Relaxed structures: amorphous Fe62B33W5

A learned potential made each cell by melting and quenching, and DFT then relaxed it at 0 K.

A cell of the glass, with its volume free (B32Fe61W5), relaxed in r2SCAN:
98
Lattice="9.8843 0 0 0 9.8843 0 0 0 9.8843" pbc="T T T"
B 4.448 6.885 0.047
Fe 4.245 2.91 0.232
Fe 5.872 4.882 0.203
B 3.811 5.142 0.227
B 0.442 5.496 0.458
B 3.509 0.913 0.605
Fe 3.425 8.553 0.824
Fe 5.527 0.813 0.99
W 7.995 8.729 0.954
Fe 0.818 7.553 1.136
Fe 9.367 1.227 1.179
Fe 2.099 4.232 1.161
Fe 9.527 3.673 1.325
Fe 1.787 0.188 1.407
B 5.851 2.903 1.427
Fe 8.545 6.141 1.52
Fe 5.453 7.93 1.771
B 6.556 6.167 1.886
Fe 3.082 6.414 1.86
B 1.077 2.272 1.951
B 0.056 9.276 1.984
Fe 7.384 1.65 2.244
Fe 4.558 4.444 2.239
Fe 7.135 4.18 2.309
Fe 3.081 2.259 2.357
B 6.513 9.553 2.648
B 9.313 7.766 2.662
Fe 4.143 0.102 2.846
Fe 0.657 5.759 2.914
B 9.378 2.325 2.973
B 2.569 4.795 3.085
B 3.686 7.99 3.102
B 9.116 4.074 3.335
Fe 7.333 7.662 3.263
Fe 1.453 8.24 3.331
Fe 5.339 2.334 3.361
Fe 1.034 0.863 3.493
Fe 8.64 9.814 3.506
Fe 5.351 6.167 3.658
Fe 1.3 3.336 3.82
B 5.925 4.101 4.193
Fe 7.71 5.291 4.327
Fe 3.089 6.481 4.39
Fe 6.529 0.65 4.523
Fe 5.32 8.42 4.513
Fe 7.753 2.779 4.559
Fe 3.765 4.15 4.573
Fe 9.199 7.306 4.703
B 4.485 0.84 4.771
B 6.817 6.994 5.169
W 2.92 9.156 5.248
B 1.803 1.349 5.324
Fe 9.878 4.82 5.262
B 1.352 7.371 5.32
B 8.44 0.847 5.444
Fe 0.34 9.494 5.405
Fe 5.153 2.638 5.809
Fe 7.577 8.836 5.835
Fe 5.679 5.278 5.946
B 3.412 1.319 6.127
Fe 9.84 2.31 6.082
Fe 2.316 3.218 6.222
B 4.175 7.545 6.302
B 0.363 6.605 6.593
B 3.961 4.361 6.715
Fe 2.508 6.084 6.696
Fe 7.834 3.901 6.77
Fe 8.13 6.263 6.758
B 9.227 8.064 6.823
W 5.22 9.828 6.81
Fe 7.199 1.654 6.932
Fe 6.049 7.451 7.109
Fe 9.077 0.133 7.367
Fe 1.636 0.905 7.409
Fe 1.383 8.36 7.353
Fe 0.462 4.753 7.553
B 1.265 2.9 7.943
B 6.556 5.388 7.94
Fe 5.553 3.521 8.013
B 7.784 8.386 8.047
Fe 4.529 5.892 8.115
Fe 3.566 8.241 8.184
Fe 3.786 1.364 8.306
Fe 2.894 4.062 8.483
B 5.8 1.353 8.619
Fe 9.325 2.291 8.621
W 9.549 7.118 8.856
Fe 7.562 0.44 9.063
B 2.457 0.037 9.246
W 8.372 4.749 9.19
Fe 2.234 6.321 9.318
Fe 5.608 8.883 9.284
B 0.794 3.937 9.386
Fe 6.912 6.883 9.43
B 1.757 8.326 9.4
Fe 0.247 9.726 9.409
Fe 1.737 2.058 9.812
Fe 7.127 2.615 9.775

A cell of the glass, with its volume free (B34Fe63W5), relaxed in r2SCAN:
102
Lattice="9.9992 0 0 0 9.9992 0 0 0 9.9992" pbc="T T T"
B 4.486 0.758 0.016
Fe 3.438 7.364 0.046
Fe 5.585 8.847 0.236
Fe 8.169 3.031 0.258
Fe 7.814 5.503 0.302
Fe 9.271 0.811 0.434
B 7.601 7.589 0.353
Fe 9.903 4.738 0.615
B 9.088 8.738 0.577
W 4.537 3.031 0.664
Fe 1.243 8.779 0.917
Fe 2.177 4.024 0.959
Fe 1.608 6.381 1.045
B 6.257 4.435 1.264
Fe 4.243 5.575 1.534
Fe 3.45 9.635 1.479
B 4.665 7.644 1.574
Fe 7.366 9.265 1.707
Fe 0.316 2.497 1.753
B 1.353 0.626 1.852
Fe 9.157 7.063 1.858
Fe 5.437 0.88 2.01
B 6.325 2.854 2.079
W 6.528 6.581 2.188
B 3.097 7.54 2.313
Fe 7.953 1.521 2.465
Fe 2.76 1.892 2.623
B 3.478 3.794 2.631
Fe 9.639 9.566 2.563
W 8.056 4.155 2.73
B 1.665 3.641 2.85
B 4.681 2.518 3.003
Fe 0.401 5.315 3.095
Fe 1.178 7.632 3.192
Fe 2.754 5.59 3.254
Fe 5.323 4.427 3.376
Fe 4.912 8.491 3.434
B 6.522 0.091 3.599
B 8.422 6.18 3.59
B 0.012 3.37 3.743
Fe 2.381 9.628 3.657
Fe 7.399 8.129 3.867
Fe 0.576 1.368 3.96
B 3.029 7.536 4.142
Fe 6.423 2.313 4.258
Fe 4.445 0.762 4.385
B 0.37 9.362 4.415
B 8.58 2.632 4.454
B 2.538 1.632 4.69
Fe 8.341 0.415 4.793
Fe 1.852 3.645 4.824
Fe 6.816 5.711 4.806
Fe 9.513 7.509 4.802
Fe 9.267 4.79 5.208
Fe 4.264 5.761 5.234
B 1.653 8.507 5.246
B 5.723 7.44 5.342
W 1.693 6.248 5.502
Fe 6.126 9.493 5.52
B 5.691 4.099 5.562
Fe 4.041 2.852 5.685
Fe 3.772 8.411 5.85
Fe 0.024 2.503 6.098
Fe 7.531 3.324 6.223
Fe 7.628 7.714 6.254
Fe 2.466 0.48 6.405
Fe 0.048 9.894 6.361
B 2.736 4.623 6.492
B 7.872 5.519 6.575
B 0.836 4.415 6.658
B 7.993 9.693 6.828
B 4.529 0.134 6.891
Fe 5.87 5.888 7.016
Fe 6.42 1.112 7.145
Fe 9.666 6.288 7.058
B 5.714 3.13 7.172
Fe 1.349 8.002 7.215
Fe 2.146 2.808 7.317
B 9.193 8.334 7.521
Fe 5.586 8.294 7.587
B 0.872 1.275 7.69
Fe 3.529 6.759 7.688
Fe 4.181 4.332 7.828
Fe 8.741 1.414 7.928
Fe 8.876 4.289 8.114
Fe 4.251 1.88 8.211
B 7.228 2.706 8.232
Fe 7.669 6.682 8.333
W 1.615 5.335 8.532
B 5.324 0.093 8.579
Fe 3.245 9.33 8.62
Fe 0.485 9.552 8.797
Fe 7.708 9.18 8.913
Fe 6.251 4.219 8.994
Fe 0.543 2.812 9.114
B 2.839 3.394 9.144
B 1.739 7.71 9.131
Fe 9.737 7.15 9.365
B 3.592 5.1 9.639
Fe 5.56 6.464 9.588
Fe 6.617 1.295 9.82
Fe 2.255 1.321 9.971

A cell of the glass, with its volume free (B32Fe61W5), relaxed in r2SCAN:
98
Lattice="9.8757 0 0 0 9.8757 0 0 0 9.8757" pbc="T T T"
B 4.988 6.309 0.044
B 0.472 8.193 0.015
B 4.426 9.216 0.334
Fe 3.467 2.902 0.4
B 5.639 3.192 0.475
B 8.96 4.176 0.471
B 1.938 7.274 0.517
Fe 7.07 5.377 0.6
Fe 5.788 1.01 0.81
Fe 1.593 1.399 0.753
B 7.909 1.429 0.826
Fe 9.53 0.029 0.975
Fe 8.585 7.661 1.011
B 7.551 9.572 1.161
Fe 1.245 4.15 1.426
Fe 3.83 7.568 1.377
Fe 4.921 4.868 1.454
Fe 9.485 2.528 1.675
B 5.77 6.721 1.815
Fe 7.237 3.328 1.939
B 3.189 4.29 2.001
Fe 3.581 0.257 2.149
Fe 1.326 8.671 2.065
Fe 8.966 5.245 2.232
Fe 4.898 2.606 2.374
Fe 6.013 8.779 2.36
Fe 1.779 6.343 2.461
B 7.504 6.891 2.552
B 9.742 7.112 2.708
Fe 7.629 1.084 2.825
Fe 2.406 2.412 2.957
B 5.495 0.771 3.155
Fe 8.497 8.737 3.151
Fe 0.367 0.91 3.3
Fe 6.516 5.31 3.317
B 2.254 4.496 3.386
B 2.816 8.112 3.43
Fe 4.355 6.714 3.623
Fe 0.439 3.788 3.821
Fe 4.327 4.314 3.814
B 8.2 4.238 3.961
Fe 2.4 0.141 4.291
Fe 6.416 2.904 4.298
Fe 8.78 6.333 4.4
Fe 6.689 7.546 4.445
Fe 0.727 8.156 4.408
Fe 4.625 8.992 4.389
B 8.826 0.213 4.685
Fe 4.34 1.679 4.687
Fe 6.721 0.237 4.832
Fe 1.507 5.747 4.844
B 1.204 2.129 4.893
W 8.732 2.34 5.111
Fe 2.716 3.606 5.32
B 3.601 5.518 5.264
B 9.247 4.608 5.466
Fe 7.175 4.906 5.774
Fe 2.762 7.787 5.791
Fe 8.724 8.456 5.833
B 2.477 1.623 5.953
Fe 5.145 6.596 6.01
Fe 0.726 0.44 6.064
B 7.505 6.883 6.283
B 8.133 0.509 6.439
Fe 4.953 4.034 6.37
Fe 6.526 1.986 6.625
Fe 0.763 3.704 6.597
Fe 0.072 6.297 6.623
Fe 3.962 0.107 6.672
B 3.874 2.263 6.716
B 0.72 8.334 6.722
W 6.283 8.733 6.964
Fe 2.894 5.731 7.099
B 2.184 9.08 7.535
Fe 9.172 2.059 7.58
B 6.659 3.91 7.587
Fe 6.56 6.08 7.939
Fe 2.862 3.629 7.973
Fe 2.341 1.326 8.12
Fe 8.691 4.734 8.128
Fe 8.714 7.857 8.131
B 1.182 5.121 8.152
Fe 1.478 7.279 8.31
W 4.053 7.657 8.354
Fe 0.282 9.778 8.441
Fe 5.052 2.1 8.466
W 7.567 0.4 8.74
B 5.218 9.856 8.736
Fe 5 4.519 8.851
Fe 0.68 3.312 9.202
Fe 7.446 3.004 9.306
B 8.074 6.471 9.282
B 9.373 1.63 9.606
W 6.367 8.046 9.728
Fe 2.394 9.185 9.702
B 3.745 0.883 9.756
Fe 2.792 5.447 9.816
Fe 0.181 5.971 9.845

A cell of the glass, with its volume free (B34Fe63W5), relaxed in r2SCAN:
102
Lattice="10.0024 0 0 0 10.0024 0 0 0 10.0024" pbc="T T T"
Fe 8.735 8.786 0.107
B 1.654 1.76 0.203
Fe 6.894 3.259 0.32
B 7.633 5.202 0.381
B 5.924 5.261 0.499
Fe 0.902 4.945 0.571
B 8.895 4.13 0.929
Fe 0.509 0.218 1.007
Fe 2.799 3.162 1.025
B 4.447 9.585 1.236
Fe 5.263 1.579 1.256
Fe 2.904 6.167 1.283
Fe 8.249 1.513 1.42
Fe 1.155 7.815 1.38
Fe 8.975 6.496 1.451
Fe 5.206 7.407 1.524
Fe 6.712 9.598 1.525
Fe 0.423 2.754 1.709
Fe 2.652 0.698 1.997
B 7.344 7.562 2.038
W 4.789 4.273 2.062
B 3.2 8.509 2.083
Fe 7.229 4.705 2.334
B 6.533 2.779 2.423
B 1.032 5.996 2.376
Fe 9.015 8.829 2.613
Fe 9.459 4.744 2.906
Fe 2.164 4.413 2.988
B 1.89 2.395 3.114
B 3.951 5.999 3.096
B 8.049 0.465 3.159
B 0.187 7.199 3.289
B 4.346 7.727 3.318
Fe 4.001 2.264 3.52
Fe 1.364 9.16 3.474
Fe 0.14 1.116 3.571
Fe 6.196 1.075 3.621
Fe 6.388 8.57 3.623
B 0.424 3.263 3.741
Fe 5.902 6.118 3.717
Fe 2.316 7.028 3.712
Fe 8.264 2.607 3.78
Fe 8.215 6.8 4.01
Fe 3.742 9.541 4.139
B 2.296 1.088 4.165
Fe 6.043 3.499 4.438
B 7.705 4.808 4.384
Fe 0.793 5.455 4.682
W 3.761 4.674 4.903
Fe 8.458 9.935 5.054
Fe 1.696 2.904 5.193
B 9.755 3.816 5.35
Fe 4.168 7.135 5.312
B 6.18 7.458 5.287
Fe 0.158 7.954 5.334
B 2.262 8.413 5.335
B 5.331 1.732 5.386
B 7.928 3.61 5.661
Fe 5.747 9.642 5.676
Fe 1.328 0.266 5.843
Fe 3.453 1.582 5.993
Fe 9.583 1.94 6.107
Fe 6.369 5.491 6.057
Fe 8.895 5.551 6.23
Fe 7.832 7.946 6.194
Fe 2.041 6.542 6.338
Fe 7.184 1.639 6.478
B 2.997 3.552 6.612
Fe 3.688 9.085 6.681
Fe 5.185 3.348 6.805
W 0.981 4.42 7.365
B 6.814 9.604 7.433
W 5.608 7.54 7.53
Fe 1.571 8.58 7.47
Fe 9.064 9.703 7.485
Fe 3.738 5.225 7.573
Fe 8.118 3.53 7.686
B 2.851 0.514 7.761
Fe 5.083 1.042 7.814
B 7.648 6.496 7.755
B 3.37 7.322 7.817
Fe 9.595 7.316 7.826
B 9.001 1.66 8.018
Fe 2.548 2.57 8.333
B 7.61 8.306 8.305
B 6.311 2.752 8.385
Fe 6.376 5.003 8.464
Fe 0.973 0.635 8.612
Fe 1.78 6.427 8.903
Fe 9.054 5.283 8.986
Fe 7.223 1.026 9.058
Fe 9.919 2.811 9.433
Fe 4.627 3.582 9.413
B 0.783 8.494 9.398
B 2.763 4.655 9.45
Fe 4.44 6.343 9.492
Fe 5.663 9.174 9.471
B 9.122 0.813 9.558
W 3.023 8.634 9.735
Fe 3.574 0.999 9.759
B 10.001 6.958 9.829
Fe 7.008 7.076 9.91
